Relaxed structures from a DFT study of P on Si's site at the Si core of the basal 30° Shockley partial in SiC (P63mc)

They can include metastable forms and reference structures, such as a clean host or a free molecule. Learned potentials proposed many of the starting structures, and made any amorphous part.

The defect in the dipole's cell (C448PSi447, net moment 1 μB), relaxed in r2SCAN:
896
Lattice="19.1785 -20.1684 -0.681 18.2296 20.1684 0.7312 0 0 12.3107" pbc="T T T"
Si 11.868 0.265 0.046
Si 20.817 -2.2 0.133
C 15.396 -0.33 0.087
C 17.269 -17.956 0.19
Si 20.834 -17.332 0.193
C 20.888 -15.441 0.249
C 20.898 -5.352 0.243
Si 19.105 -4.729 0.23
C 19.053 -2.833 0.159
C 24.432 -2.799 0.185
Si 15.491 -2.219 0.194
Si 26.206 -2.145 0.196
C 15.554 -15.434 0.288
Si 19.115 -14.81 0.261
C 19.143 -12.912 0.295
C 24.503 -12.926 0.315
Si 15.588 -12.289 0.33
Si 20.927 -12.29 0.294
C 15.593 -10.403 0.327
C 20.933 -10.396 0.304
Si 17.37 -9.773 0.304
Si 22.714 -9.763 0.324
C 17.362 -7.879 0.285
C 22.707 -7.859 0.318
Si 15.582 -7.262 0.3
Si 20.918 -7.245 0.284
C 15.563 -5.376 0.272
Si 13.782 -4.756 0.312
Si 24.473 -4.698 0.277
C 13.742 -2.863 0.276
Si 10.249 -2.318 0.337
C 13.808 -12.904 0.37
C 10.257 -10.393 0.43
C 26.288 -10.402 0.384
Si 12.038 -9.775 0.378
Si 28.071 -9.769 0.45
C 12.033 -7.893 0.358
Si 10.253 -7.286 0.418
Si 26.285 -7.214 0.391
C 10.249 -5.414 0.422
C 26.28 -5.299 0.357
C 28.067 -7.855 0.476
Si 8.478 -4.785 0.495
Si 29.895 -4.701 0.541
C 8.486 -2.907 0.534
C 31.671 -5.349 0.595
C 29.936 -2.796 0.602
Si 4.997 -2.22 0.649
Si 8.665 0.249 0.59
C 3.218 -2.845 0.664
Si 31.754 -2.194 0.688
C 5.072 -0.327 0.746
C 31.869 -0.299 0.841
Si 3.323 0.315 0.774
Si 35.42 0.325 0.835
Si 30.153 0.364 0.903
C 3.425 2.203 0.87
Si 7.049 2.787 0.935
C 8.847 2.115 0.987
C 30.208 2.248 1.027
Si 33.742 2.848 0.962
C 7.091 4.686 0.995
Si 5.303 5.337 0.964
Si 7.112 7.86 1.041
Si 28.501 2.982 1.131
Si 10.697 5.296 1.121
Si 32.023 5.374 1.073
C 10.691 7.212 1.124
C 28.488 4.823 1.17
Si 26.71 5.421 1.242
C 26.709 7.294 1.235
Si 12.472 7.852 1.205
Si 28.49 7.903 1.176
C 12.465 9.754 1.215
Si 24.927 10.399 1.229
C 24.928 12.279 1.224
Si 12.472 12.922 1.246
C 24.991 2.255 1.314
C 12.498 4.684 1.258
C 23.181 4.753 1.324
Si 16.076 5.35 1.328
Si 21.402 5.374 1.344
C 16.053 7.246 1.283
C 21.384 7.264 1.311
Si 17.828 7.876 1.305
Si 23.154 7.896 1.286
C 17.818 9.765 1.292
C 23.15 9.774 1.267
Si 14.248 10.39 1.261
Si 19.596 10.399 1.292
C 14.252 12.291 1.28
C 19.603 12.292 1.299
Si 17.827 12.915 1.307
Si 23.158 12.909 1.27
C 17.851 14.804 1.338
C 23.173 14.791 1.3
Si 16.081 15.438 1.337
Si 21.409 15.432 1.336
Si 25.054 0.365 1.422
C 14.341 2.19 1.422
C 19.706 2.216 1.429
Si 12.523 2.786 1.353
Si 17.916 2.838 1.427
Si 23.213 2.87 1.372
C 17.865 4.726 1.359
C 16.13 17.333 1.398
Si 17.921 17.966 1.415
C 23.343 -0.298 1.53
Si 19.806 0.322 1.536
C 17.999 19.859 1.493
C 18.06 -0.322 1.575
Si 14.452 0.298 1.6
C 19.93 -17.958 1.717
Si 18.167 -17.327 1.738
C 16.395 -2.846 1.732
C 21.732 -2.821 1.696
Si 18.15 -2.21 1.686
Si 23.5 -2.183 1.688
C 12.663 -0.352 1.694
C 18.217 -15.438 1.794
Si 16.449 -14.806 1.826
Si 21.793 -14.816 1.797
C 21.821 -12.915 1.831
Si 18.255 -12.291 1.838
C 18.261 -10.401 1.842
Si 20.039 -9.768 1.839
C 14.695 -7.881 1.848
C 20.031 -7.87 1.825
Si 18.248 -7.253 1.817
C 18.226 -5.364 1.781
C 23.584 -5.33 1.82
Si 16.441 -4.74 1.793
Si 21.781 -4.718 1.776
C 27.204 -2.724 1.812
Si 12.828 -2.234 1.807
C 16.474 -12.913 1.86
Si 12.928 -12.276 1.919
Si 23.607 -12.295 1.852
C 12.928 -10.399 1.909
C 23.611 -10.395 1.869
Si 14.704 -9.772 1.869
Si 25.394 -9.761 1.913
C 25.388 -7.846 1.919
Si 12.913 -7.267 1.884
Si 23.598 -7.23 1.861
C 12.894 -5.38 1.868
Si 11.113 -4.758 1.944
Si 27.191 -4.664 1.901
Si 9.365 -9.775 1.977
C 9.362 -7.9 1.963
Si 7.589 -7.276 2.022
Si 28.966 -7.227 2.032
C 7.597 -5.402 2.045
C 28.975 -5.317 2.048
C 11.067 -2.832 1.95
Si 5.837 -4.75 2.104
Si 7.664 -2.258 2.116
Si 29.037 -2.169 2.135
Si 32.582 -4.723 2.158
C 5.875 -2.857 2.162
C 32.629 -2.825 2.225
Si 2.346 -2.207 2.213
C 7.825 -0.367 2.194
Si 34.432 -2.199 2.264
C 2.417 -0.313 2.29
Si 0.665 0.322 2.313
Si 6.023 0.289 2.275
P 27.622 0.559 2.313
C 34.515 -0.306 2.363
Si 32.761 0.335 2.403
C 6.125 2.175 2.442
Si 4.343 2.82 2.427
C 29.208 -0.255 2.456
C 32.845 2.22 2.497
C 4.395 4.714 2.486
Si 9.78 2.727 2.617
Si 31.102 2.866 2.57
C 9.792 4.646 2.624
C 31.126 4.751 2.618
Si 8 5.309 2.558
C 8.009 7.223 2.585
C 27.62 2.314 2.692
Si 29.375 5.417 2.699
C 29.378 7.292 2.708
Si 9.793 7.849 2.652
C 9.787 9.756 2.679
Si 11.569 10.392 2.745
Si 25.836 2.914 2.826
C 25.833 4.779 2.799
Si 13.395 5.329 2.799
Si 24.054 5.393 2.847
C 13.376 7.231 2.76
C 24.046 7.277 2.823
Si 15.154 7.866 2.81
Si 20.493 7.885 2.847
Si 25.819 7.903 2.78
C 15.144 9.759 2.806
C 20.486 9.77 2.83
C 25.816 9.775 2.76
Si 16.925 10.394 2.828
Si 22.262 10.402 2.81
C 11.569 12.301 2.77
C 16.931 12.291 2.841
C 22.267 12.29 2.811
Si 15.152 12.915 2.829
Si 20.495 12.915 2.839
C 11.607 2.136 2.894
C 22.356 2.231 2.932
Si 15.238 2.824 2.95
C 15.191 4.713 2.867
C 20.527 4.736 2.895
Si 18.744 5.361 2.891
C 18.721 7.255 2.851
C 15.177 14.808 2.86
C 20.515 14.801 2.869
Si 18.748 15.437 2.886
C 18.793 17.33 2.943
C 26.101 -0.223 2.968
Si 22.444 0.339 3.048
C 17.038 2.206 2.975
Si 20.573 2.849 2.954
C 15.405 -0.334 3.131
C 20.702 -0.311 3.094
Si 17.149 0.311 3.089
C 19.052 -2.833 3.24
Si 20.815 -2.199 3.214
C 17.269 -17.956 3.267
Si 20.835 -17.332 3.269
C 20.889 -15.441 3.326
Si 19.115 -14.81 3.338
C 15.563 -5.376 3.347
C 20.897 -5.352 3.322
Si 19.104 -4.729 3.309
C 13.743 -2.867 3.333
C 24.459 -2.773 3.26
Si 15.492 -2.223 3.258
Si 26.251 -2.128 3.284
Si 11.791 0.255 3.294
C 15.554 -15.434 3.365
C 13.809 -12.904 3.447
C 19.143 -12.913 3.372
C 24.501 -12.922 3.393
Si 15.589 -12.289 3.406
Si 20.927 -12.291 3.371
C 15.593 -10.404 3.402
C 20.933 -10.397 3.381
Si 17.37 -9.773 3.381
Si 22.714 -9.764 3.402
C 12.033 -7.894 3.435
C 17.362 -7.879 3.361
C 22.706 -7.86 3.395
Si 15.583 -7.262 3.377
Si 20.918 -7.245 3.362
C 26.284 -5.298 3.434
Si 13.783 -4.759 3.385
Si 24.483 -4.687 3.355
C 10.257 -10.392 3.507
C 26.289 -10.402 3.462
Si 12.038 -9.776 3.454
Si 28.071 -9.769 3.527
Si 10.253 -7.287 3.486
Si 26.285 -7.214 3.468
C 10.248 -5.417 3.492
C 28.067 -7.854 3.553
Si 8.476 -4.791 3.584
Si 29.893 -4.698 3.621
C 8.474 -2.917 3.645
Si 10.228 -2.316 3.597
C 31.67 -5.348 3.673
C 3.218 -2.844 3.735
C 29.929 -2.79 3.684
Si 4.998 -2.22 3.718
Si 31.748 -2.187 3.77
C 5.081 -0.326 3.789
Si 3.327 0.314 3.831
Si 8.592 0.263 3.839
C 31.84 -0.294 3.924
Si 35.42 0.325 3.913
C 3.427 2.203 3.945
Si 30.095 0.366 4.024
Si 7.035 2.803 4.02
Si 33.742 2.848 4.039
Si 5.299 5.342 4.042
C 8.812 2.139 4.083
C 30.202 2.243 4.11
C 7.083 4.696 4.074
Si 7.111 7.859 4.119
C 10.218 -0.506 4.158
Si 28.478 2.916 4.243
C 28.479 4.787 4.239
Si 10.699 5.296 4.196
Si 32.023 5.375 4.151
C 10.691 7.212 4.2
C 12.503 4.688 4.329
Si 26.712 5.411 4.322
C 26.71 7.289 4.312
Si 12.473 7.852 4.283
Si 28.488 7.905 4.254
C 12.465 9.754 4.293
C 23.15 9.775 4.344
Si 14.248 10.39 4.338
Si 24.927 10.4 4.306
C 24.929 12.28 4.3
Si 12.472 12.923 4.324
Si 23.158 12.909 4.345
C 25 2.262 4.392
Si 12.536 2.796 4.424
Si 23.22 2.868 4.449
C 17.864 4.725 4.437
C 23.182 4.753 4.401
Si 16.075 5.348 4.406
Si 21.403 5.374 4.421
C 16.052 7.245 4.361
C 21.385 7.264 4.388
Si 17.827 7.876 4.382
Si 23.154 7.896 4.363
C 17.818 9.765 4.37
Si 19.596 10.399 4.37
C 14.252 12.292 4.358
C 19.603 12.292 4.377
Si 17.827 12.915 4.385
C 17.851 14.804 4.416
C 23.173 14.792 4.373
Si 16.081 15.439 4.414
Si 21.409 15.432 4.411
Si 25.122 0.381 4.509
C 14.358 2.191 4.494
C 19.704 2.215 4.508
Si 17.914 2.836 4.506
C 16.13 17.333 4.475
Si 17.921 17.966 4.492
C 23.376 -0.286 4.58
Si 19.797 0.321 4.615
C 17.999 19.859 4.571
C 18.043 -0.32 4.656
Si 14.537 0.297 4.662
C 19.933 -17.96 4.795
Si 18.168 -17.329 4.815
C 16.384 -2.843 4.811
C 21.739 -2.817 4.769
Si 18.143 -2.209 4.765
Si 23.509 -2.172 4.763
C 12.848 -0.367 4.75
C 18.217 -15.439 4.872
Si 16.448 -14.806 4.905
Si 21.79 -14.812 4.876
C 16.473 -12.912 4.938
C 21.819 -12.913 4.909
Si 18.254 -12.291 4.916
Si 23.607 -12.295 4.93
C 18.26 -10.401 4.919
C 23.611 -10.395 4.947
Si 14.708 -9.779 4.947
Si 20.039 -9.768 4.917
C 14.705 -7.894 4.925
C 20.03 -7.871 4.903
Si 18.246 -7.253 4.895
Si 23.598 -7.23 4.936
C 12.928 -5.419 4.945
C 18.223 -5.363 4.859
C 23.585 -5.33 4.892
Si 16.436 -4.738 4.871
Si 21.785 -4.716 4.851
C 27.2 -2.729 4.897
Si 12.873 -2.261 4.881
Si 12.926 -12.278 4.995
C 12.928 -10.399 4.987
Si 25.394 -9.76 4.991
C 9.365 -7.892 5.041
C 25.389 -7.846 4.997
Si 12.93 -7.287 4.962
Si 11.153 -4.838 5.018
Si 27.19 -4.661 4.982
C 11.167 -3.009 5.02
Si 9.366 -9.772 5.055
Si 7.588 -7.278 5.102
Si 28.966 -7.226 5.11
C 7.589 -5.406 5.125
C 28.974 -5.318 5.126
Si 5.827 -4.756 5.183
Si 32.582 -4.723 5.235
C 5.842 -2.87 5.241
Si 7.601 -2.25 5.198
Si 29.024 -2.146 5.225
C 32.632 -2.827 5.299
Si 2.353 -2.207 5.291
Si 34.432 -2.199 5.339
C 7.614 -0.358 5.294
C 2.435 -0.313 5.367
C 34.518 -0.306 5.435
Si 0.672 0.32 5.39
Si 5.927 0.305 5.366
C 29.156 -0.261 5.522
Si 32.767 0.334 5.469
C 6.101 2.189 5.522
Si 4.332 2.832 5.507
C 32.845 2.221 5.572
Si 31.099 2.868 5.647
C 4.389 4.722 5.565
Si 8.002 5.31 5.635
Si 9.798 2.74 5.685
C 9.797 4.653 5.701
C 31.126 4.752 5.694
C 8.009 7.223 5.663
Si 9.793 7.848 5.73
C 27.587 2.368 5.784
Si 29.372 5.412 5.765
C 13.374 7.229 5.839
C 29.376 7.289 5.779
C 9.788 9.756 5.756
C 25.817 9.777 5.837
Si 11.569 10.392 5.822
C 11.569 12.301 5.848
C 10.244 -0.515 5.899
Si 25.838 2.933 5.906
C 15.19 4.713 5.948
C 25.82 4.797 5.881
Si 13.392 5.325 5.88
Si 24.05 5.401 5.926
C 18.722 7.255 5.928
C 24.042 7.283 5.901
Si 15.153 7.865 5.888
Si 20.494 7.885 5.925
Si 25.818 7.903 5.856
C 15.143 9.759 5.883
C 20.486 9.77 5.908
Si 16.925 10.394 5.906
Si 22.262 10.403 5.888
C 16.931 12.291 5.919
C 22.268 12.291 5.888
Si 15.152 12.915 5.907
Si 20.495 12.916 5.916
C 15.177 14.807 5.937
C 20.517 14.802 5.946
C 25.951 -0.287 6.046
C 11.638 2.154 5.954
C 22.362 2.23 6.008
Si 15.235 2.823 6.03
Si 20.577 2.848 6.031
C 20.529 4.735 5.972
Si 18.745 5.361 5.968
Si 18.749 15.437 5.964
C 18.796 17.331 6.021
Si 22.461 0.338 6.114
C 17.036 2.206 6.057
C 15.396 -0.33 6.242
C 20.713 -0.311 6.164
Si 11.868 0.265 6.201
Si 17.145 0.311 6.187
Si 27.59 0.553 6.155
C 17.267 -17.956 6.344
Si 20.834 -17.332 6.348
C 19.054 -2.833 6.314
C 24.433 -2.799 6.34
Si 15.491 -2.219 6.349
Si 20.819 -2.199 6.288
C 15.552 -15.434 6.443
C 20.888 -15.441 6.404
Si 19.114 -14.81 6.416
C 19.143 -12.913 6.45
Si 20.927 -12.29 6.449
C 17.362 -7.879 6.44
Si 20.919 -7.244 6.439
C 15.563 -5.376 6.427
C 20.898 -5.352 6.397
Si 19.105 -4.729 6.385
Si 24.474 -4.697 6.434
C 13.743 -2.863 6.431
Si 26.208 -2.14 6.354
C 13.807 -12.905 6.525
C 24.503 -12.925 6.471
Si 15.587 -12.289 6.485
C 15.593 -10.404 6.483
C 20.933 -10.397 6.459
C 26.289 -10.402 6.539
Si 12.038 -9.776 6.533
Si 17.37 -9.773 6.459
Si 22.714 -9.763 6.479
C 12.033 -7.894 6.513
C 22.707 -7.859 6.472
Si 15.582 -7.262 6.455
Si 26.285 -7.213 6.546
C 26.281 -5.298 6.513
Si 13.782 -4.756 6.467
Si 10.249 -2.318 6.492
C 10.258 -10.394 6.584
Si 28.071 -9.769 6.605
C 28.067 -7.854 6.63
Si 10.253 -7.286 6.574
C 10.249 -5.414 6.577
Si 8.478 -4.785 6.651
Si 29.896 -4.699 6.697
C 8.486 -2.907 6.69
Si 8.665 0.249 6.746
C 31.672 -5.35 6.75
C 3.218 -2.845 6.819
C 29.938 -2.801 6.757
Si 4.996 -2.22 6.804
Si 31.753 -2.19 6.844
C 5.072 -0.327 6.901
Si 3.322 0.315 6.929
C 31.876 -0.297 6.992
Si 35.417 0.325 6.989
C 3.425 2.203 7.026
Si 30.144 0.349 7.074
C 8.847 2.115 7.142
Si 7.049 2.787 7.09
Si 33.739 2.847 7.117
Si 5.303 5.337 7.119
C 30.2 2.242 7.184
C 7.091 4.686 7.15
Si 32.02 5.373 7.228
Si 7.112 7.86 7.196
Si 28.483 2.971 7.303
C 28.488 4.824 7.322
Si 10.697 5.296 7.277
C 10.691 7.212 7.279
Si 28.489 7.901 7.331
C 12.498 4.684 7.413
Si 26.71 5.421 7.4
C 16.053 7.246 7.439
C 26.708 7.296 7.39
Si 12.472 7.852 7.361
Si 23.153 7.897 7.442
C 12.465 9.754 7.37
C 17.818 9.765 7.447
C 23.15 9.775 7.422
Si 14.248 10.39 7.416
Si 19.596 10.399 7.448
Si 24.927 10.399 7.384
C 14.253 12.291 7.436
C 24.928 12.279 7.379
Si 12.473 12.923 7.402
Si 23.158 12.909 7.425
C 24.998 2.252 7.473
Si 12.523 2.786 7.508
Si 23.222 2.867 7.53
C 17.866 4.726 7.514
C 23.181 4.752 7.48
Si 16.077 5.35 7.483
Si 21.403 5.373 7.499
C 21.384 7.264 7.466
Si 17.828 7.876 7.46
C 19.603 12.292 7.454
Si 17.827 12.916 7.462
C 17.851 14.805 7.493
C 23.173 14.791 7.455
Si 16.08 15.439 7.492
Si 21.409 15.432 7.491
Si 25.074 0.354 7.595
C 14.341 2.189 7.577
C 19.707 2.215 7.584
Si 17.917 2.837 7.582
C 16.128 17.334 7.552
Si 17.92 17.966 7.569
C 17.997 19.859 7.647
C 18.062 -0.322 7.73
C 23.345 -0.297 7.682
Si 19.809 0.321 7.69
Si 18.151 -2.21 7.841
Si 23.5 -2.182 7.844
C 12.664 -0.352 7.849
Si 14.452 0.298 7.755
C 19.93 -17.958 7.872
Si 18.166 -17.328 7.892
C 18.216 -15.439 7.949
C 18.226 -5.364 7.936
Si 16.441 -4.74 7.948
Si 21.782 -4.719 7.931
C 16.395 -2.846 7.887
C 21.731 -2.822 7.85
Si 16.449 -14.807 7.981
Si 21.793 -14.816 7.952
C 16.473 -12.913 8.015
C 21.821 -12.915 7.986
Si 18.254 -12.291 7.993
Si 23.607 -12.294 8.007
C 18.261 -10.401 7.997
C 23.611 -10.395 8.024
Si 14.703 -9.772 8.024
Si 20.039 -9.768 7.994
C 14.695 -7.881 8.003
C 20.031 -7.871 7.98
Si 12.913 -7.267 8.04
Si 18.248 -7.253 7.972
Si 23.598 -7.231 8.016
C 12.894 -5.38 8.023
C 23.582 -5.334 7.974
C 27.206 -2.72 7.97
Si 12.828 -2.234 7.963
Si 12.927 -12.277 8.074
C 12.928 -10.399 8.064
Si 9.365 -9.776 8.132
Si 25.394 -9.761 8.069
C 9.362 -7.901 8.118
C 25.388 -7.847 8.074
Si 11.113 -4.759 8.099
Si 27.191 -4.656 8.058
C 11.067 -2.832 8.106
Si 7.589 -7.277 8.178
Si 28.966 -7.225 8.187
C 7.597 -5.402 8.2
C 28.975 -5.317 8.204
Si 5.837 -4.75 8.26
Si 32.581 -4.722 8.313
C 5.875 -2.857 8.317
Si 7.664 -2.258 8.271
Si 29.051 -2.159 8.298
C 7.825 -0.367 8.349
C 32.629 -2.825 8.381
Si 2.346 -2.207 8.369
Si 34.431 -2.199 8.419
C 2.417 -0.313 8.445
Si 6.023 0.289 8.43
C 34.516 -0.306 8.519
Si 0.664 0.322 8.468
Si 27.633 0.55 8.509
C 29.269 -0.293 8.617
Si 32.761 0.333 8.558
C 6.125 2.175 8.597
Si 4.343 2.82 8.582
C 4.395 4.714 8.642
C 32.844 2.219 8.652
Si 31.096 2.863 8.723
Si 8 5.309 8.714
C 8.009 7.223 8.74
Si 9.78 2.727 8.773
C 9.792 4.646 8.78
C 31.125 4.749 8.774
Si 9.793 7.849 8.808
C 9.787 9.756 8.834
C 27.618 2.367 8.868
Si 29.373 5.416 8.853
C 13.376 7.231 8.915
C 29.377 7.292 8.863
Si 25.818 7.903 8.935
C 25.816 9.776 8.916
Si 11.569 10.392 8.9
C 11.569 12.301 8.926
C 11.607 2.136 9.05
Si 25.851 2.921 8.983
C 15.191 4.713 9.022
C 25.826 4.791 8.956
Si 13.395 5.329 8.954
Si 18.744 5.361 9.046
Si 24.053 5.398 9.002
C 18.721 7.255 9.006
C 24.043 7.281 8.978
Si 15.154 7.866 8.966
Si 20.493 7.885 9.002
C 15.144 9.759 8.961
C 20.486 9.77 8.985
Si 16.925 10.394 8.984
Si 22.262 10.403 8.966
C 16.931 12.291 8.997
C 22.267 12.29 8.966
Si 15.152 12.915 8.984
Si 20.495 12.915 8.994
C 15.177 14.808 9.016
C 20.515 14.801 9.024
Si 18.748 15.437 9.041
C 17.038 2.206 9.13
C 22.357 2.229 9.087
Si 15.238 2.824 9.105
Si 20.575 2.848 9.109
C 20.527 4.736 9.05
C 18.792 17.33 9.098
C 20.702 -0.312 9.249
C 26.053 -0.248 9.152
Si 17.15 0.311 9.244
Si 22.446 0.336 9.202
C 15.405 -0.334 9.286
C 17.269 -17.956 9.422
Si 20.835 -17.332 9.424
C 19.051 -2.834 9.395
C 24.448 -2.787 9.416
Si 15.492 -2.223 9.414
Si 20.814 -2.2 9.368
Si 26.234 -2.12 9.434
Si 11.791 0.255 9.45
C 15.554 -15.434 9.52
C 20.889 -15.441 9.481
Si 19.115 -14.811 9.493
C 19.143 -12.913 9.527
C 24.501 -12.922 9.548
Si 20.927 -12.291 9.526
C 20.933 -10.397 9.536
Si 17.37 -9.773 9.536
C 17.363 -7.879 9.517
Si 15.583 -7.262 9.532
Si 20.918 -7.245 9.518
C 15.564 -5.376 9.502
C 20.897 -5.353 9.477
Si 13.783 -4.758 9.54
Si 19.104 -4.729 9.464
Si 24.479 -4.692 9.51
C 13.744 -2.867 9.488
C 13.808 -12.904 9.602
Si 15.589 -12.289 9.561
C 15.593 -10.403 9.557
C 26.288 -10.402 9.617
Si 12.038 -9.775 9.609
Si 22.714 -9.764 9.557
C 12.033 -7.894 9.59
C 22.706 -7.861 9.55
Si 10.253 -7.287 9.642
Si 26.285 -7.213 9.623
C 10.248 -5.417 9.647
C 26.283 -5.299 9.589
C 10.257 -10.392 9.663
Si 28.071 -9.769 9.683
C 28.067 -7.855 9.708
Si 8.476 -4.791 9.739
C 31.671 -5.351 9.829
Si 29.894 -4.702 9.779
C 8.474 -2.918 9.8
C 29.933 -2.803 9.848
Si 10.228 -2.316 9.752
C 3.218 -2.844 9.89
Si 4.998 -2.22 9.873
Si 31.748 -2.187 9.928
C 5.081 -0.326 9.945
Si 3.326 0.314 9.986
Si 8.592 0.263 9.995
C 31.854 -0.294 10.092
Si 35.421 0.325 10.069
C 3.427 2.203 10.1
Si 30.104 0.358 10.162
C 8.812 2.139 10.239
Si 7.035 2.803 10.176
Si 33.743 2.847 10.193
C 7.083 4.696 10.229
Si 5.299 5.342 10.197
C 10.218 -0.506 10.313
C 30.204 2.24 10.27
Si 32.022 5.375 10.305
Si 7.111 7.859 10.274
Si 28.479 2.927 10.388
C 28.483 4.798 10.406
Si 10.699 5.296 10.351
C 10.691 7.212 10.355
Si 12.473 7.852 10.438
Si 28.489 7.905 10.409
C 12.465 9.753 10.448
C 24.998 2.262 10.549
C 12.503 4.688 10.484
Si 26.713 5.415 10.476
C 16.052 7.245 10.517
C 21.384 7.265 10.543
C 26.71 7.293 10.468
Si 17.827 7.876 10.538
Si 23.154 7.897 10.518
C 17.818 9.765 10.525
C 23.15 9.776 10.499
Si 14.249 10.389 10.494
Si 19.596 10.399 10.526
Si 24.927 10.4 10.461
C 14.252 12.291 10.513
C 19.603 12.292 10.532
C 24.929 12.281 10.456
Si 12.472 12.922 10.479
Si 17.827 12.915 10.54
Si 23.158 12.909 10.501
C 23.173 14.792 10.528
C 14.358 2.191 10.649
Si 12.536 2.796 10.579
Si 23.222 2.869 10.603
C 17.864 4.725 10.592
C 23.181 4.754 10.557
Si 16.075 5.348 10.561
Si 21.403 5.374 10.576
C 17.851 14.804 10.571
Si 16.081 15.438 10.57
Si 21.409 15.432 10.566
C 16.13 17.333 10.63
Si 17.921 17.966 10.648
C 23.366 -0.29 10.746
Si 25.109 0.373 10.652
C 19.704 2.215 10.662
Si 17.914 2.836 10.661
C 18 19.859 10.727
C 18.043 -0.32 10.811
Si 14.537 0.297 10.817
Si 19.796 0.32 10.77
C 21.735 -2.82 10.926
Si 18.143 -2.209 10.92
Si 23.504 -2.176 10.915
C 12.848 -0.367 10.905
C 19.933 -17.96 10.95
Si 18.168 -17.329 10.97
C 18.217 -15.439 11.027
Si 21.79 -14.812 11.031
C 18.223 -5.363 11.014
C 23.583 -5.334 11.049
Si 16.436 -4.738 11.027
Si 21.783 -4.718 11.007
C 16.384 -2.843 10.967
Si 12.873 -2.261 11.036
Si 16.449 -14.806 11.059
C 16.473 -12.912 11.093
C 21.819 -12.913 11.064
Si 18.254 -12.291 11.071
Si 23.607 -12.295 11.086
C 12.929 -10.398 11.142
C 18.26 -10.401 11.074
C 23.611 -10.395 11.103
Si 14.709 -9.778 11.102
Si 20.039 -9.768 11.072
Si 25.394 -9.761 11.146
C 14.706 -7.894 11.081
C 20.03 -7.871 11.058
Si 12.93 -7.287 11.117
Si 18.246 -7.253 11.05
Si 23.598 -7.231 11.092
C 12.928 -5.419 11.1
Si 27.188 -4.662 11.135
C 27.195 -2.73 11.052
Si 12.928 -12.276 11.151
Si 9.367 -9.772 11.21
C 9.365 -7.892 11.197
C 25.389 -7.846 11.152
Si 11.153 -4.838 11.173
C 11.167 -3.009 11.175
Si 7.588 -7.278 11.257
Si 28.965 -7.227 11.265
C 7.589 -5.406 11.28
C 28.972 -5.32 11.283
Si 5.827 -4.756 11.338
Si 32.583 -4.725 11.389
C 5.842 -2.87 11.397
Si 7.601 -2.25 11.353
Si 2.353 -2.207 11.446
Si 29.019 -2.153 11.375
C 7.614 -0.358 11.449
C 32.634 -2.828 11.457
Si 34.433 -2.2 11.496
C 2.436 -0.313 11.522
Si 0.673 0.32 11.546
Si 5.927 0.305 11.521
C 34.522 -0.307 11.595
Si 32.774 0.335 11.625
C 29.146 -0.26 11.686
C 6.101 2.189 11.677
C 32.849 2.22 11.729
Si 4.332 2.832 11.662
C 4.389 4.722 11.72
Si 9.798 2.74 11.84
Si 31.106 2.871 11.794
C 31.128 4.754 11.85
Si 8.002 5.31 11.79
C 8.009 7.223 11.818
C 9.797 4.653 11.856
Si 29.377 5.419 11.92
C 29.378 7.293 11.938
Si 9.793 7.848 11.885
C 9.787 9.756 11.912
C 27.588 2.36 11.951
C 25.822 4.797 12.036
Si 13.392 5.325 12.035
C 13.374 7.229 11.994
Si 15.153 7.865 12.044
Si 25.819 7.904 12.011
C 15.143 9.758 12.039
C 25.817 9.778 11.993
Si 11.569 10.391 11.977
Si 22.262 10.403 12.043
C 11.569 12.3 12.004
C 22.268 12.291 12.044
C 10.244 -0.515 12.055
C 11.638 2.154 12.109
Si 25.832 2.934 12.057
C 15.19 4.713 12.103
C 20.528 4.736 12.127
Si 18.745 5.361 12.123
Si 24.049 5.402 12.079
C 18.722 7.255 12.083
C 24.043 7.283 12.056
Si 20.493 7.885 12.08
C 20.486 9.77 12.063
Si 16.925 10.394 12.061
C 16.931 12.29 12.074
Si 15.153 12.915 12.062
Si 20.495 12.916 12.072
C 15.178 14.806 12.093
C 20.517 14.802 12.102
Si 18.749 15.437 12.119
C 25.955 -0.281 12.215
C 17.035 2.206 12.213
C 22.358 2.23 12.163
Si 15.234 2.823 12.185
Si 20.575 2.848 12.185
C 18.796 17.331 12.176
C 20.709 -0.312 12.323
Si 17.145 0.311 12.342
Si 22.453 0.338 12.268
Si 27.581 0.552 12.269
